Relaxed structures from a DFT study of the reaction O-Si(nPr)(OMe)2* + H → O-Si(OMe)2* + C3H8 (ligand's removal by a hydrogen atom; following O-H* + Si(nPr)(OMe)3 → O-Si(nPr)(OMe)2* + MeOH; the grafted Si is bonded to one O of the surface) on α-cristobalite SiO2(101) with 4.9 single silanols per nm²

They can include metastable forms and reference structures, such as a clean host or a free molecule. Learned potentials proposed many of the starting structures, and made any amorphous part.

A slab (C2H21O66Si33, net moment 1 μB), relaxed in r2SCAN+rVV10 with the first 40 atoms held:
122
Lattice="12.8567 0 0 -2.0524 12.6918 0 0 0 25" pbc="T T F"
H 7.08 2.814 6
H 3.353 5.987 6
H -0.375 9.16 6
H 8.755 12.333 6
H 1.73 0.184 6.474
H 10.859 3.357 6.474
H 7.132 6.53 6.474
H 3.405 9.703 6.474
O 5.86 1.102 7.332
O 2.133 4.275 7.332
O 11.262 7.448 7.332
O 7.535 10.621 7.332
Si 6.589 2.542 7.355
Si 2.862 5.715 7.355
Si -0.866 8.888 7.355
Si 8.264 12.061 7.355
Si 2.254 0.295 7.843
O 9.267 0.518 7.774
Si 11.383 3.467 7.843
O 5.539 3.691 7.774
Si 7.656 6.64 7.843
O 1.812 6.864 7.774
Si 3.929 9.813 7.843
O 10.941 10.037 7.774
O 0 2.816 7.898
O 9.129 5.989 7.898
O 5.402 9.162 7.898
O 1.675 12.335 7.898
Si 5.232 0.017 8.345
O 2.383 1.84 8.29
Si 1.505 3.19 8.345
O 11.512 5.013 8.29
Si 10.634 6.363 8.345
O 7.785 8.186 8.29
Si 6.907 9.536 8.345
O 4.058 11.358 8.29
O 7.806 2.577 8.414
O 4.078 5.75 8.414
O 0.351 8.923 8.414
O 9.481 12.096 8.414
Si 1.65 8.063 8.848
Si 9.104 1.718 8.86
O 10.407 2.674 8.864
Si 5.378 4.89 8.852
O 6.678 5.849 8.863
O 2.951 9.021 8.865
Si 10.786 11.238 8.858
O -0.776 12.201 8.861
O 5.207 0.714 9.791
O 1.519 3.846 9.815
O 10.651 7.006 9.823
O 6.899 10.182 9.826
O 5.196 4.3 10.345
O 1.45 7.465 10.334
O 8.92 1.153 10.368
O 10.666 10.663 10.367
Si 4.55 0.522 11.242
O 0.027 2.231 11.245
Si 0.826 3.64 11.25
O 9.164 5.391 11.261
Si 9.967 6.799 11.264
O 5.448 8.584 11.317
Si 6.249 9.989 11.289
O 1.749 11.775 11.279
O 3.524 1.712 11.596
O -0.185 4.864 11.555
O 8.973 8.032 11.577
O 5.243 11.212 11.617
Si 9.381 1.384 11.909
Si 5.653 4.552 11.879
Si 1.928 7.703 11.862
Si -1.75 10.92 11.911
O 3.391 7.08 12.12
O 10.853 0.789 12.183
O 7.117 3.941 12.17
O 5.785 6.127 12.191
O 2.063 9.281 12.171
O -1.675 12.497 12.235
O 5.772 0.602 12.293
O 9.493 2.957 12.256
O -0.271 10.364 12.263
Si 12.403 1.177 12.388
O 1.974 3.686 12.386
Si 8.662 4.334 12.391
O 11.122 6.822 12.399
Si 4.93 7.481 12.391
O 7.439 10.021 12.385
Si 1.305 10.683 12.393
Si -0.407 5.959 12.73
Si 8.755 9.147 12.738
Si 4.969 12.359 12.725
Si 3.295 2.828 12.761
O 4.583 3.808 12.838
O 0.861 6.962 12.83
O 10.037 10.133 12.835
O 8.329 0.608 12.876
O -0.19 1.851 13.848
O 1.773 11.263 13.834
O 8.901 5.003 13.86
O 5.083 8.049 13.9
O -0.742 5.21 14.137
O 4.473 11.666 14.108
H 0.726 1.817 14.162
O 2.924 2.143 14.176
H 9.812 4.975 14.182
H 5.966 8.29 14.208
O 8.422 8.418 14.152
H -0.349 4.343 14.289
H 8.749 7.522 14.288
H 3.545 1.503 14.589
Si 2.999 11.663 14.826
O 4.716 0.497 15.311
H 6.434 10.161 15.391
H 6.57 1.441 15.457
H 3.573 8.77 15.591
H 1.819 9.078 15.665
C 5.662 1.286 16.045
C 2.785 9.303 16.124
O 3.026 10.711 16.117
H 5.198 2.249 16.249
H 5.914 0.796 16.987
H 2.765 8.982 17.164

A slab (C2H21O66Si33, net moment 1 μB), relaxed in r2SCAN+rVV10 with the first 40 atoms held:
122
Lattice="12.8567 0 0 -2.0524 12.6918 0 0 0 25" pbc="T T F"
H 7.08 2.814 6
H 3.353 5.987 6
H -0.375 9.16 6
H 8.755 12.333 6
H 1.73 0.184 6.474
H 10.859 3.357 6.474
H 7.132 6.53 6.474
H 3.405 9.703 6.474
O 5.86 1.102 7.332
O 2.133 4.275 7.332
O 11.262 7.448 7.332
O 7.535 10.621 7.332
Si 6.589 2.542 7.355
Si 2.862 5.715 7.355
Si -0.866 8.888 7.355
Si 8.264 12.061 7.355
Si 2.254 0.295 7.843
O 9.267 0.518 7.774
Si 11.383 3.467 7.843
O 5.539 3.691 7.774
Si 7.656 6.64 7.843
O 1.812 6.864 7.774
Si 3.929 9.813 7.843
O 10.941 10.037 7.774
O 0 2.816 7.898
O 9.129 5.989 7.898
O 5.402 9.162 7.898
O 1.675 12.335 7.898
Si 5.232 0.017 8.345
O 2.383 1.84 8.29
Si 1.505 3.19 8.345
O 11.512 5.013 8.29
Si 10.634 6.363 8.345
O 7.785 8.186 8.29
Si 6.907 9.536 8.345
O 4.058 11.358 8.29
O 7.806 2.577 8.414
O 4.078 5.75 8.414
O 0.351 8.923 8.414
O 9.481 12.096 8.414
Si 1.65 8.063 8.848
Si 9.104 1.718 8.86
O 10.407 2.674 8.864
Si 5.378 4.89 8.852
O 6.678 5.849 8.863
O 2.951 9.021 8.865
Si 10.787 11.238 8.858
O -0.775 12.202 8.861
O 5.206 0.713 9.792
O 1.519 3.85 9.813
O 10.651 7.007 9.823
O 6.898 10.183 9.826
O 5.197 4.298 10.344
O 1.448 7.464 10.333
O 8.92 1.152 10.368
O 10.671 10.664 10.369
Si 4.553 0.524 11.245
O 0.03 2.232 11.242
Si 0.825 3.643 11.247
O 9.162 5.394 11.261
Si 9.967 6.801 11.264
O 5.447 8.585 11.316
Si 6.249 9.99 11.29
O 1.754 11.776 11.289
O 3.525 1.713 11.598
O -0.188 4.865 11.552
O 8.974 8.035 11.576
O 5.242 11.212 11.622
Si 9.383 1.386 11.908
Si 5.653 4.552 11.879
Si 1.927 7.7 11.86
Si -1.745 10.923 11.914
O 3.39 7.078 12.116
O 10.855 0.792 12.183
O 7.117 3.941 12.173
O 5.786 6.128 12.188
O 2.062 9.277 12.171
O -1.674 12.5 12.236
O 5.776 0.605 12.294
O 9.494 2.96 12.251
O -0.267 10.37 12.274
Si 12.405 1.181 12.387
O 1.974 3.693 12.381
Si 8.662 4.336 12.391
O 11.121 6.824 12.4
Si 4.929 7.48 12.388
O 7.44 10.022 12.385
Si 1.311 10.682 12.401
Si -0.409 5.958 12.729
Si 8.757 9.15 12.737
Si 4.972 12.362 12.727
Si 3.292 2.833 12.76
O 4.582 3.81 12.839
O 0.861 6.959 12.829
O 10.038 10.135 12.835
O 8.333 0.61 12.877
O -0.188 1.858 13.846
O 1.79 11.252 13.842
O 8.903 5.001 13.86
O 5.081 8.048 13.897
O -0.745 5.207 14.134
O 4.479 11.675 14.116
H 0.729 1.828 14.158
O 2.912 2.152 14.175
H 9.816 4.974 14.18
H 5.968 8.282 14.2
O 8.422 8.42 14.151
H -0.353 4.34 14.285
H 8.758 7.529 14.291
H 3.532 1.509 14.587
Si 3.005 11.681 14.835
O 4.702 0.517 15.299
H 2.662 8.89 15.316
H 6.478 10.199 15.393
H 6.555 1.458 15.482
C 5.632 1.312 16.048
H 5.166 2.279 16.227
H 4.185 9.047 16.207
C 3.137 9.347 16.188
O 3.034 10.769 16.154
H 5.857 0.832 17.002
H 2.637 9 17.09

A slab (C2H21O66Si33, net moment 1 μB), relaxed in r2SCAN+rVV10 with the first 40 atoms held:
122
Lattice="12.8567 0 0 -2.0524 12.6918 0 0 0 27.5" pbc="T T F"
H 7.08 2.814 6
H 3.353 5.987 6
H -0.375 9.16 6
H 8.755 12.333 6
H 1.73 0.184 6.474
H 10.859 3.357 6.474
H 7.132 6.53 6.474
H 3.405 9.703 6.474
O 5.86 1.102 7.332
O 2.133 4.275 7.332
O 11.262 7.448 7.332
O 7.535 10.621 7.332
Si 6.589 2.542 7.355
Si 2.862 5.715 7.355
Si -0.866 8.888 7.355
Si 8.264 12.061 7.355
Si 2.254 0.295 7.843
O 9.267 0.518 7.773
Si 11.383 3.467 7.843
O 5.539 3.691 7.773
Si 7.656 6.64 7.843
O 1.812 6.864 7.773
Si 3.929 9.813 7.843
O 10.941 10.037 7.773
O 0 2.816 7.898
O 9.129 5.989 7.898
O 5.402 9.162 7.898
O 1.675 12.335 7.898
Si 5.232 0.017 8.345
O 2.383 1.84 8.29
Si 1.505 3.19 8.345
O 11.512 5.013 8.29
Si 10.634 6.363 8.345
O 7.785 8.186 8.29
Si 6.907 9.536 8.345
O 4.058 11.358 8.29
O 7.806 2.577 8.414
O 4.078 5.75 8.414
O 0.351 8.923 8.414
O 9.481 12.096 8.414
Si 1.65 8.063 8.848
Si 9.104 1.718 8.86
O 10.406 2.674 8.864
Si 5.378 4.89 8.852
O 6.678 5.849 8.863
O 2.951 9.021 8.865
Si 10.787 11.238 8.858
O -0.775 12.201 8.862
O 5.208 0.715 9.791
O 1.519 3.846 9.816
O 10.65 7.006 9.823
O 6.899 10.182 9.826
O 5.196 4.3 10.345
O 1.45 7.466 10.334
O 8.92 1.153 10.369
O 10.666 10.663 10.367
Si 4.551 0.523 11.242
O 0.027 2.232 11.247
Si 0.826 3.641 11.251
O 9.163 5.392 11.261
Si 9.966 6.8 11.264
O 5.448 8.585 11.319
Si 6.25 9.99 11.289
O 1.751 11.775 11.278
O 3.524 1.712 11.595
O -0.183 4.865 11.555
O 8.972 8.032 11.576
O 5.243 11.213 11.616
Si 9.381 1.385 11.91
Si 5.653 4.553 11.879
Si 1.928 7.703 11.862
Si -1.749 10.921 11.911
O 3.39 7.081 12.12
O 10.852 0.789 12.185
O 7.117 3.942 12.17
O 5.785 6.128 12.191
O 2.064 9.281 12.171
O -1.676 12.498 12.235
O 5.772 0.603 12.293
O 9.492 2.958 12.257
O -0.269 10.367 12.265
Si 12.402 1.178 12.389
O 1.974 3.685 12.387
Si 8.662 4.335 12.391
O 11.121 6.823 12.399
Si 4.93 7.481 12.391
O 7.441 10.023 12.384
Si 1.307 10.684 12.392
Si -0.407 5.96 12.73
Si 8.756 9.148 12.737
Si 4.969 12.36 12.725
Si 3.295 2.828 12.761
O 4.583 3.809 12.838
O 0.86 6.964 12.83
O 10.038 10.132 12.835
O 8.329 0.608 12.877
O -0.191 1.851 13.85
O 1.777 11.264 13.833
O 8.9 5.003 13.86
O 5.082 8.049 13.901
O -0.743 5.212 14.137
O 4.475 11.665 14.108
H 0.726 1.818 14.164
O 2.926 2.142 14.177
H 9.811 4.975 14.183
H 5.965 8.289 14.209
O 8.421 8.418 14.151
H -0.347 4.347 14.292
H 8.748 7.523 14.287
H 3.547 1.501 14.589
Si 3.001 11.661 14.827
O 4.718 0.496 15.314
H 6.571 1.446 15.44
H 6.439 10.174 15.394
H 3.542 8.76 15.572
H 1.793 9.092 15.67
C 5.669 1.29 16.036
C 2.768 9.301 16.118
O 3.028 10.706 16.115
H 5.204 2.252 16.241
H 5.93 0.805 16.978
H 2.756 8.974 17.156

A slab (C2H21O66Si33, net moment 1 μB), relaxed in r2SCAN+rVV10 with the first 40 atoms held:
122
Lattice="12.8567 0 0 -2.0524 12.6918 0 0 0 27.5" pbc="T T F"
H 7.08 2.814 6
H 3.353 5.987 6
H -0.375 9.16 6
H 8.755 12.333 6
H 1.73 0.184 6.474
H 10.859 3.357 6.474
H 7.132 6.53 6.474
H 3.405 9.703 6.474
O 5.86 1.102 7.332
O 2.133 4.275 7.332
O 11.262 7.448 7.332
O 7.535 10.621 7.332
Si 6.589 2.542 7.355
Si 2.862 5.715 7.355
Si -0.866 8.888 7.355
Si 8.264 12.061 7.355
Si 2.254 0.295 7.843
O 9.267 0.518 7.773
Si 11.383 3.467 7.843
O 5.539 3.691 7.773
Si 7.656 6.64 7.843
O 1.812 6.864 7.773
Si 3.929 9.813 7.843
O 10.941 10.037 7.773
O 0 2.816 7.898
O 9.129 5.989 7.898
O 5.402 9.162 7.898
O 1.675 12.335 7.898
Si 5.232 0.017 8.345
O 2.383 1.84 8.29
Si 1.505 3.19 8.345
O 11.512 5.013 8.29
Si 10.634 6.363 8.345
O 7.785 8.186 8.29
Si 6.907 9.536 8.345
O 4.058 11.358 8.29
O 7.806 2.577 8.414
O 4.078 5.75 8.414
O 0.351 8.923 8.414
O 9.481 12.096 8.414
Si 1.65 8.063 8.848
Si 9.104 1.718 8.86
O 10.407 2.674 8.864
Si 5.378 4.89 8.852
O 6.678 5.849 8.863
O 2.951 9.022 8.865
Si 10.787 11.238 8.858
O -0.775 12.202 8.861
O 5.205 0.713 9.792
O 1.518 3.849 9.813
O 10.651 7.007 9.823
O 6.898 10.184 9.825
O 5.196 4.298 10.344
O 1.451 7.464 10.334
O 8.92 1.153 10.369
O 10.671 10.664 10.369
Si 4.552 0.525 11.245
O 0.03 2.232 11.245
Si 0.825 3.644 11.248
O 9.163 5.393 11.262
Si 9.966 6.801 11.264
O 5.446 8.585 11.312
Si 6.247 9.99 11.288
O 1.752 11.778 11.29
O 3.525 1.715 11.598
O -0.189 4.865 11.553
O 8.972 8.033 11.576
O 5.241 11.212 11.62
Si 9.383 1.385 11.909
Si 5.653 4.553 11.878
Si 1.928 7.702 11.861
Si -1.747 10.922 11.914
O 3.391 7.081 12.122
O 10.854 0.791 12.182
O 7.117 3.942 12.171
O 5.786 6.128 12.185
O 2.062 9.279 12.17
O -1.675 12.5 12.236
O 5.775 0.606 12.294
O 9.493 2.958 12.255
O -0.268 10.37 12.274
Si 12.404 1.181 12.388
O 1.975 3.695 12.381
Si 8.662 4.335 12.392
O 11.121 6.825 12.399
Si 4.932 7.482 12.387
O 7.438 10.022 12.383
Si 1.31 10.683 12.401
Si -0.409 5.96 12.729
Si 8.755 9.149 12.735
Si 4.97 12.362 12.726
Si 3.293 2.834 12.76
O 4.583 3.811 12.839
O 0.86 6.961 12.829
O 10.037 10.133 12.834
O 8.332 0.608 12.877
O -0.191 1.856 13.848
O 1.788 11.253 13.843
O 8.901 5.002 13.861
O 5.094 8.05 13.895
O -0.746 5.21 14.135
O 8.416 8.42 14.149
O 4.477 11.674 14.115
H 0.727 1.827 14.16
O 2.913 2.153 14.174
H 9.814 4.976 14.181
H 5.985 8.271 14.194
H -0.351 4.345 14.289
H 8.756 7.53 14.292
H 3.532 1.51 14.587
Si 3.003 11.681 14.835
O 4.702 0.517 15.299
H 2.664 8.888 15.322
H 6.492 10.244 15.404
H 6.557 1.457 15.473
C 5.636 1.313 16.043
H 5.171 2.282 16.221
H 4.196 9.056 16.195
C 3.147 9.349 16.188
O 3.034 10.77 16.155
H 5.863 0.836 16.997
H 2.659 8.999 17.096

A slab (C2H21O66Si33, net moment 1 μB), relaxed in r2SCAN+rVV10 with the first 40 atoms held:
122
Lattice="12.8567 0 0 -2.0524 12.6918 0 0 0 27.5" pbc="T T F"
H 7.08 2.814 6
H 3.353 5.987 6
H -0.375 9.16 6
H 8.755 12.333 6
H 1.73 0.184 6.474
H 10.859 3.357 6.474
H 7.132 6.53 6.474
H 3.405 9.703 6.474
O 5.86 1.102 7.332
O 2.133 4.275 7.332
O 11.262 7.448 7.332
O 7.535 10.621 7.332
Si 6.589 2.542 7.355
Si 2.862 5.715 7.355
Si -0.866 8.888 7.355
Si 8.264 12.061 7.355
Si 2.254 0.294 7.843
O 9.266 0.518 7.774
Si 11.383 3.467 7.843
O 5.539 3.691 7.774
Si 7.656 6.64 7.843
O 1.812 6.864 7.774
Si 3.929 9.813 7.843
O 10.942 10.037 7.774
O 0 2.816 7.898
O 9.129 5.989 7.898
O 5.402 9.162 7.898
O 1.675 12.335 7.898
Si 5.232 0.017 8.345
O 2.383 1.84 8.29
Si 1.505 3.19 8.345
O 11.512 5.013 8.29
Si 10.634 6.363 8.345
O 7.785 8.186 8.29
Si 6.907 9.536 8.345
O 4.058 11.358 8.29
O 7.806 2.577 8.414
O 4.078 5.75 8.414
O 0.351 8.923 8.414
O 9.48 12.096 8.414
Si 10.773 11.238 8.847
Si 9.11 1.721 8.85
O 10.408 2.679 8.862
Si 5.378 4.891 8.852
O 6.679 5.848 8.864
Si 1.651 8.065 8.854
O 2.952 9.021 8.865
O -0.773 12.184 8.867
O 5.246 0.617 9.849
O 1.538 3.842 9.816
O 10.68 7.014 9.818
O 6.915 10.174 9.827
O 5.192 4.298 10.344
O 10.502 10.666 10.332
O 8.953 1.152 10.351
O 1.464 7.499 10.358
O 0.166 2.113 11.229
O 9.218 5.336 11.197
Si 4.624 0.381 11.321
Si 0.896 3.558 11.261
Si 10.008 6.747 11.252
O 5.478 8.526 11.272
Si 6.273 9.939 11.287
O 1.762 11.664 11.314
O -0.159 4.731 11.61
O 8.986 7.944 11.597
O 3.618 1.594 11.678
O 5.28 11.152 11.656
Si 11.041 10.823 11.845
Si 9.45 1.378 11.877
Si 5.691 4.517 11.871
Si 1.938 7.67 11.897
O -0.351 10.152 11.93
O 10.921 0.763 12.128
O 7.167 3.908 12.103
O 3.416 7.077 12.137
O 9.573 2.947 12.245
O 5.806 6.087 12.219
Si 8.708 4.304 12.344
O 2.019 9.228 12.337
Si 1.143 10.583 12.34
O -1.641 12.374 12.264
O 5.781 0.369 12.449
Si 12.478 1.089 12.371
O 2.068 3.617 12.369
O 11.165 6.741 12.384
Si 4.966 7.456 12.38
O 7.456 9.935 12.388
Si -0.381 5.865 12.745
O 8.39 0.632 12.826
Si 3.376 2.757 12.786
O 4.66 3.742 12.846
O 0.897 6.855 12.835
Si 8.757 9.055 12.754
O 10.038 10.042 12.845
Si 5.106 12.279 12.817
O -0.127 1.778 13.828
O 8.916 5.014 13.801
O 1.136 11.238 13.822
O 5.157 8.071 13.87
H 0.793 1.78 14.135
O 2.977 2.139 14.227
H 9.816 4.966 14.153
O -0.729 5.154 14.17
H 8.682 7.391 14.246
H 6.063 8.254 14.151
O 8.419 8.316 14.163
H -0.382 4.266 14.311
O 5.079 11.659 14.301
H 3.52 1.435 14.638
H 4.421 11.007 14.587
H 2.442 8.378 14.973
Si 1.699 11.312 15.336
O 4.319 0.154 15.489
O 2.974 10.306 15.575
C 2.828 8.9 15.849
H 3.815 8.511 16.081
H 6.204 0.216 16.343
C 5.2 0.588 16.538
H 5.2 1.677 16.529
H 2.157 8.75 16.696
H 4.849 0.236 17.51
